Relaxed surfaces of HfSi7Ru8 (P4/mmm)

Miller indices refer to the conventional cell with roughly a = 4.2 Å, c = 11.9 Å. A slab's termination, or an adsorbate's site, needn't be the most stable one. Unless it was free, the lattice is the bulk crystal's, which may come from another functional.

A (114) slab (10 Hf, 80 Ru and 70 Si atoms), relaxed in r2SCAN with the first 96 atoms held:
160
Lattice="11.7587 0 0 0 16.7575 0 0 0 23.6072" pbc="T T F"
Hf 0 8.616 6.111
Hf 5.879 8.616 6.111
Si 0 4.263 6.339
Si 2.94 4.28 6.326
Si 5.879 4.263 6.339
Si 8.819 4.28 6.326
Ru 1.459 6.32 6.315
Ru 4.42 6.32 6.315
Ru 7.339 6.32 6.315
Ru 10.299 6.32 6.315
Si 2.94 8.513 6.253
Si 8.819 8.513 6.253
Si 0 0.144 6.443
Si 5.879 0.144 6.443
Si 0 12.773 6.434
Si 5.879 12.773 6.434
Si 2.94 12.872 6.41
Si 8.819 12.872 6.41
Si 2.94 0.128 6.463
Si 8.819 0.128 6.463
Ru 1.468 2.166 6.513
Ru 4.411 2.166 6.513
Ru 7.348 2.166 6.513
Ru 10.29 2.166 6.513
Ru 1.543 10.827 6.503
Ru 4.336 10.827 6.503
Ru 7.423 10.827 6.503
Ru 10.215 10.827 6.503
Ru 1.461 14.857 6.555
Ru 4.419 14.857 6.555
Ru 7.34 14.857 6.555
Ru 10.298 14.857 6.555
Si 0 6.446 8.291
Si 5.879 6.446 8.291
Si 0 2.208 8.449
Si 5.879 2.208 8.449
Ru 1.482 4.232 8.415
Ru 4.397 4.232 8.415
Ru 7.362 4.232 8.415
Ru 10.276 4.232 8.415
Hf 2.94 6.459 8.396
Hf 8.819 6.459 8.396
Ru 1.442 8.658 8.441
Ru 4.438 8.658 8.441
Ru 7.321 8.658 8.441
Ru 10.317 8.658 8.441
Si 0 10.728 8.359
Si 5.879 10.728 8.359
Si 2.94 2.203 8.459
Si 8.819 2.203 8.459
Si 2.94 10.706 8.459
Si 8.819 10.706 8.459
Si 0 14.846 8.502
Si 2.94 14.846 8.501
Si 5.879 14.846 8.502
Si 8.819 14.846 8.501
Ru 1.47 0.128 8.577
Ru 4.41 0.128 8.577
Ru 7.349 0.128 8.577
Ru 10.289 0.128 8.577
Ru 1.464 12.809 8.577
Ru 4.415 12.809 8.577
Ru 7.344 12.809 8.577
Ru 10.294 12.809 8.577
Ru 1.466 2.164 10.505
Ru 4.414 2.164 10.505
Ru 7.345 2.164 10.505
Ru 10.293 2.164 10.505
Si 0 8.609 10.475
Si 2.94 8.617 10.486
Si 5.879 8.609 10.475
Si 8.819 8.617 10.486
Ru 1.47 10.66 10.494
Ru 4.409 10.66 10.494
Ru 7.349 10.66 10.494
Ru 10.289 10.66 10.494
Si 2.94 0.145 10.621
Si 8.819 0.145 10.621
Si 0 0.152 10.632
Si 5.879 0.152 10.632
Hf 0 4.381 10.554
Si 2.94 4.381 10.554
Hf 5.879 4.381 10.554
Si 8.819 4.381 10.554
Ru 1.466 6.597 10.602
Ru 4.414 6.597 10.602
Ru 7.345 6.597 10.602
Ru 10.293 6.597 10.602
Si 0 12.76 10.554
Si 2.94 12.76 10.554
Si 5.879 12.76 10.554
Si 8.819 12.76 10.554
Ru 1.47 14.859 10.613
Ru 4.409 14.859 10.613
Ru 7.349 14.859 10.613
Ru 10.289 14.859 10.613
Ru 1.471 8.633 12.532
Ru 4.411 8.633 12.532
Ru 7.35 8.632 12.532
Ru 10.29 8.633 12.532
Ru 1.465 12.71 12.531
Ru 4.415 12.71 12.531
Ru 7.344 12.71 12.531
Ru 10.295 12.711 12.531
Si 2.94 6.559 12.647
Si 8.819 6.56 12.647
Si 0 10.672 12.604
Si 2.94 10.671 12.606
Si 5.88 10.672 12.604
Si 8.819 10.671 12.606
Si 2.939 14.815 12.649
Si 8.819 14.815 12.649
Ru 1.442 0.105 12.667
Ru 4.437 0.104 12.667
Ru 7.321 0.105 12.667
Ru 10.317 0.105 12.667
Hf 2.94 2.303 12.711
Hf 8.819 2.303 12.711
Ru 1.483 4.529 12.691
Ru 4.398 4.529 12.692
Ru 7.362 4.53 12.692
Ru 10.277 4.53 12.692
Si 0.001 6.554 12.657
Si 5.88 6.554 12.657
Si 0 14.794 12.747
Si 5.879 14.794 12.748
Si 0 2.314 12.814
Si 5.879 2.315 12.813
Ru 1.468 6.594 14.596
Ru 4.413 6.596 14.595
Ru 7.347 6.595 14.596
Ru 10.292 6.596 14.595
Si 2.941 8.633 14.644
Si 8.82 8.634 14.644
Ru 1.46 10.662 14.553
Ru 4.42 10.663 14.552
Ru 7.34 10.662 14.553
Ru 10.299 10.663 14.552
Ru 1.542 14.694 14.606
Ru 4.336 14.693 14.605
Ru 7.423 14.694 14.605
Ru 10.216 14.693 14.605
Si 0 8.618 14.661
Si 5.879 8.618 14.661
Si 2.939 12.648 14.693
Si 8.819 12.648 14.694
Si 0 12.747 14.675
Si 5.881 12.748 14.675
Ru 1.459 2.442 14.792
Ru 4.421 2.442 14.792
Ru 7.337 2.441 14.791
Ru 10.3 2.443 14.792
Si 0.001 4.5 14.766
Si 2.938 4.482 14.777
Si 5.882 4.5 14.767
Si 8.818 4.481 14.777
Si 2.94 0.249 14.855
Si 8.819 0.249 14.854
Hf 0 0.147 14.998
Hf 5.88 0.145 14.998

A (114) slab with O added as an adsorbate (10 Hf, 1 O, 80 Ru and 70 Si atoms), relaxed in r2SCAN with the first 96 atoms held:
161
Lattice="11.7587 0 0 0 16.7575 0 0 0 23.6072" pbc="T T F"
Hf 0 8.616 6.111
Hf 5.879 8.616 6.111
Si 0 4.263 6.339
Si 2.94 4.28 6.326
Si 5.879 4.263 6.339
Si 8.819 4.28 6.326
Ru 1.459 6.32 6.315
Ru 4.42 6.32 6.315
Ru 7.339 6.32 6.315
Ru 10.299 6.32 6.315
Si 2.94 8.513 6.253
Si 8.819 8.513 6.253
Si 0 0.144 6.443
Si 5.879 0.144 6.443
Si 0 12.773 6.434
Si 5.879 12.773 6.434
Si 2.94 12.872 6.41
Si 8.819 12.872 6.41
Si 2.94 0.128 6.463
Si 8.819 0.128 6.463
Ru 1.468 2.166 6.513
Ru 4.411 2.166 6.513
Ru 7.348 2.166 6.513
Ru 10.29 2.166 6.513
Ru 1.543 10.827 6.503
Ru 4.336 10.827 6.503
Ru 7.423 10.827 6.503
Ru 10.215 10.827 6.503
Ru 1.461 14.857 6.555
Ru 4.419 14.857 6.555
Ru 7.34 14.857 6.555
Ru 10.298 14.857 6.555
Si 0 6.446 8.291
Si 5.879 6.446 8.291
Si 0 2.208 8.449
Si 5.879 2.208 8.449
Ru 1.482 4.232 8.415
Ru 4.397 4.232 8.415
Ru 7.362 4.232 8.415
Ru 10.276 4.232 8.415
Hf 2.94 6.459 8.396
Hf 8.819 6.459 8.396
Ru 1.442 8.658 8.441
Ru 4.438 8.658 8.441
Ru 7.321 8.658 8.441
Ru 10.317 8.658 8.441
Si 0 10.728 8.359
Si 5.879 10.728 8.359
Si 2.94 2.203 8.459
Si 8.819 2.203 8.459
Si 2.94 10.706 8.459
Si 8.819 10.706 8.459
Si 0 14.846 8.502
Si 2.94 14.846 8.501
Si 5.879 14.846 8.502
Si 8.819 14.846 8.501
Ru 1.47 0.128 8.577
Ru 4.41 0.128 8.577
Ru 7.349 0.128 8.577
Ru 10.289 0.128 8.577
Ru 1.464 12.809 8.577
Ru 4.415 12.809 8.577
Ru 7.344 12.809 8.577
Ru 10.294 12.809 8.577
Ru 1.466 2.164 10.505
Ru 4.414 2.164 10.505
Ru 7.345 2.164 10.505
Ru 10.293 2.164 10.505
Si 0 8.609 10.475
Si 2.94 8.617 10.486
Si 5.879 8.609 10.475
Si 8.819 8.617 10.486
Ru 1.47 10.66 10.494
Ru 4.409 10.66 10.494
Ru 7.349 10.66 10.494
Ru 10.289 10.66 10.494
Si 2.94 0.145 10.621
Si 8.819 0.145 10.621
Si 0 0.152 10.632
Si 5.879 0.152 10.632
Hf 0 4.381 10.554
Si 2.94 4.381 10.554
Hf 5.879 4.381 10.554
Si 8.819 4.381 10.554
Ru 1.466 6.597 10.602
Ru 4.414 6.597 10.602
Ru 7.345 6.597 10.602
Ru 10.293 6.597 10.602
Si 0 12.76 10.554
Si 2.94 12.76 10.554
Si 5.879 12.76 10.554
Si 8.819 12.76 10.554
Ru 1.47 14.859 10.613
Ru 4.409 14.859 10.613
Ru 7.349 14.859 10.613
Ru 10.289 14.859 10.613
Ru 1.473 8.633 12.533
Ru 4.413 8.638 12.532
Ru 7.354 8.633 12.527
Ru 10.295 8.636 12.531
Ru 1.467 12.714 12.535
Ru 4.42 12.702 12.512
Ru 7.352 12.708 12.534
Ru 10.3 12.716 12.524
Ru 1.417 0.112 12.646
Ru 7.316 0.108 12.648
Si 2.941 6.561 12.642
Si 8.821 6.559 12.643
Si 0.002 10.674 12.602
Si 2.945 10.674 12.601
Si 5.881 10.673 12.601
Si 8.826 10.674 12.602
Si 2.945 14.815 12.649
Ru 4.425 0.086 12.691
Ru 10.299 0.099 12.666
Hf 2.959 2.29 12.736
Hf 8.812 2.304 12.709
Ru 1.481 4.519 12.687
Ru 4.393 4.542 12.694
Ru 7.364 4.535 12.691
Ru 10.275 4.529 12.689
Si 0.003 6.551 12.653
Si 5.879 6.558 12.656
Si 0.005 14.799 12.744
Si 5.898 14.805 12.749
Si 8.819 14.82 12.652
Si 5.871 2.308 12.835
Si 11.755 2.305 12.798
Ru 10.301 10.676 14.55
Ru 1.468 6.589 14.591
Ru 4.415 6.627 14.596
Ru 7.358 6.6 14.595
Ru 10.293 6.604 14.59
Si 2.935 8.642 14.64
Si 8.839 8.64 14.645
Ru 1.462 10.663 14.551
Ru 4.423 10.67 14.553
Ru 7.347 10.651 14.551
Ru 4.376 14.602 14.587
Ru 1.567 14.727 14.602
Ru 7.44 14.706 14.606
Ru 10.23 14.673 14.608
Si 5.886 8.624 14.658
Si 11.749 8.624 14.665
Si 2.912 12.641 14.695
Si 5.932 12.726 14.674
Si 8.8 12.651 14.707
Si 0.03 12.76 14.669
Si 8.79 0.247 14.839
Ru 1.428 2.415 14.77
Ru 7.331 2.432 14.784
Ru 10.288 2.451 14.789
Ru 4.428 2.602 14.825
Si 2.926 4.518 14.758
Si 5.895 4.537 14.755
Si 8.821 4.483 14.782
Si 11.743 4.505 14.755
Hf 11.742 0.139 14.99
Si 2.896 0.243 14.952
Hf 5.844 0.166 15.079
O 4.151 0.671 16.066

A (114) slab with O added as an adsorbate (10 Hf, 1 O, 80 Ru and 70 Si atoms), relaxed in r2SCAN with the first 96 atoms held:
161
Lattice="11.7587 0 0 0 16.7575 0 0 0 23.6072" pbc="T T F"
Hf 0 8.616 6.111
Hf 5.879 8.616 6.111
Si 0 4.263 6.339
Si 2.94 4.28 6.326
Si 5.879 4.263 6.339
Si 8.819 4.28 6.326
Ru 1.459 6.32 6.315
Ru 4.42 6.32 6.315
Ru 7.339 6.32 6.315
Ru 10.299 6.32 6.315
Si 2.94 8.513 6.253
Si 8.819 8.513 6.253
Si 0 0.144 6.443
Si 5.879 0.144 6.443
Si 0 12.773 6.434
Si 5.879 12.773 6.434
Si 2.94 12.872 6.41
Si 8.819 12.872 6.41
Si 2.94 0.128 6.463
Si 8.819 0.128 6.463
Ru 1.468 2.166 6.513
Ru 4.411 2.166 6.513
Ru 7.348 2.166 6.513
Ru 10.29 2.166 6.513
Ru 1.543 10.827 6.503
Ru 4.336 10.827 6.503
Ru 7.423 10.827 6.503
Ru 10.215 10.827 6.503
Ru 1.461 14.857 6.555
Ru 4.419 14.857 6.555
Ru 7.34 14.857 6.555
Ru 10.298 14.857 6.555
Si 0 6.446 8.291
Si 5.879 6.446 8.291
Si 0 2.208 8.449
Si 5.879 2.208 8.449
Ru 1.482 4.232 8.415
Ru 4.397 4.232 8.415
Ru 7.362 4.232 8.415
Ru 10.276 4.232 8.415
Hf 2.94 6.459 8.396
Hf 8.819 6.459 8.396
Ru 1.442 8.658 8.441
Ru 4.438 8.658 8.441
Ru 7.321 8.658 8.441
Ru 10.317 8.658 8.441
Si 0 10.728 8.359
Si 5.879 10.728 8.359
Si 2.94 2.203 8.459
Si 8.819 2.203 8.459
Si 2.94 10.706 8.459
Si 8.819 10.706 8.459
Si 0 14.846 8.502
Si 2.94 14.846 8.501
Si 5.879 14.846 8.502
Si 8.819 14.846 8.501
Ru 1.47 0.128 8.577
Ru 4.41 0.128 8.577
Ru 7.349 0.128 8.577
Ru 10.289 0.128 8.577
Ru 1.464 12.809 8.577
Ru 4.415 12.809 8.577
Ru 7.344 12.809 8.577
Ru 10.294 12.809 8.577
Ru 1.466 2.164 10.505
Ru 4.414 2.164 10.505
Ru 7.345 2.164 10.505
Ru 10.293 2.164 10.505
Si 0 8.609 10.475
Si 2.94 8.617 10.486
Si 5.879 8.609 10.475
Si 8.819 8.617 10.486
Ru 1.47 10.66 10.494
Ru 4.409 10.66 10.494
Ru 7.349 10.66 10.494
Ru 10.289 10.66 10.494
Si 2.94 0.145 10.621
Si 8.819 0.145 10.621
Si 0 0.152 10.632
Si 5.879 0.152 10.632
Hf 0 4.381 10.554
Si 2.94 4.381 10.554
Hf 5.879 4.381 10.554
Si 8.819 4.381 10.554
Ru 1.466 6.597 10.602
Ru 4.414 6.597 10.602
Ru 7.345 6.597 10.602
Ru 10.293 6.597 10.602
Si 0 12.76 10.554
Si 2.94 12.76 10.554
Si 5.879 12.76 10.554
Si 8.819 12.76 10.554
Ru 1.47 14.859 10.613
Ru 4.409 14.859 10.613
Ru 7.349 14.859 10.613
Ru 10.289 14.859 10.613
Ru 1.468 8.629 12.53
Ru 4.408 8.644 12.528
Ru 7.35 8.644 12.528
Ru 10.291 8.629 12.53
Ru 1.465 12.708 12.526
Ru 4.416 12.705 12.527
Ru 7.343 12.705 12.527
Ru 10.294 12.709 12.526
Si 2.935 6.56 12.635
Si 5.879 6.573 12.647
Si 8.823 6.56 12.635
Si 0 10.669 12.597
Si 2.939 10.673 12.602
Si 5.879 10.673 12.606
Si 8.819 10.673 12.602
Si 2.94 14.808 12.644
Si 8.819 14.808 12.643
Ru 1.44 0.105 12.667
Ru 4.443 0.1 12.667
Ru 7.316 0.1 12.667
Ru 10.319 0.105 12.668
Hf 2.962 2.297 12.738
Hf 8.797 2.297 12.738
Ru 1.478 4.503 12.692
Ru 4.386 4.537 12.689
Ru 7.372 4.538 12.689
Ru 10.281 4.503 12.693
Si 0 6.549 12.656
Si 0 14.79 12.737
Si 0 2.305 12.788
Si 5.879 2.329 12.796
Si 5.879 14.778 12.759
Ru 1.456 10.66 14.546
Ru 10.302 10.66 14.546
Ru 1.472 6.58 14.586
Ru 4.395 6.633 14.587
Ru 7.364 6.633 14.587
Ru 10.287 6.58 14.586
Si 2.908 8.646 14.649
Si 5.879 8.631 14.646
Si 8.851 8.646 14.649
Ru 4.412 10.665 14.557
Ru 7.347 10.664 14.556
Ru 1.532 14.678 14.596
Ru 4.315 14.665 14.605
Ru 7.445 14.665 14.605
Ru 10.227 14.678 14.596
Si 0 4.49 14.748
Si 5.879 4.664 14.723
Si 0 8.608 14.663
Si 2.922 12.642 14.725
Si 8.836 12.641 14.725
Si 0 12.736 14.673
Si 5.88 12.738 14.662
Si 2.903 0.177 14.795
Si 8.857 0.176 14.795
Ru 1.457 2.403 14.784
Ru 10.302 2.403 14.785
Ru 7.232 2.603 14.85
Si 2.947 4.481 14.784
Si 8.812 4.481 14.784
Ru 4.527 2.601 14.85
Hf 0 0.126 15.009
Hf 5.88 0.082 15.037
O 5.881 1.64 16.197
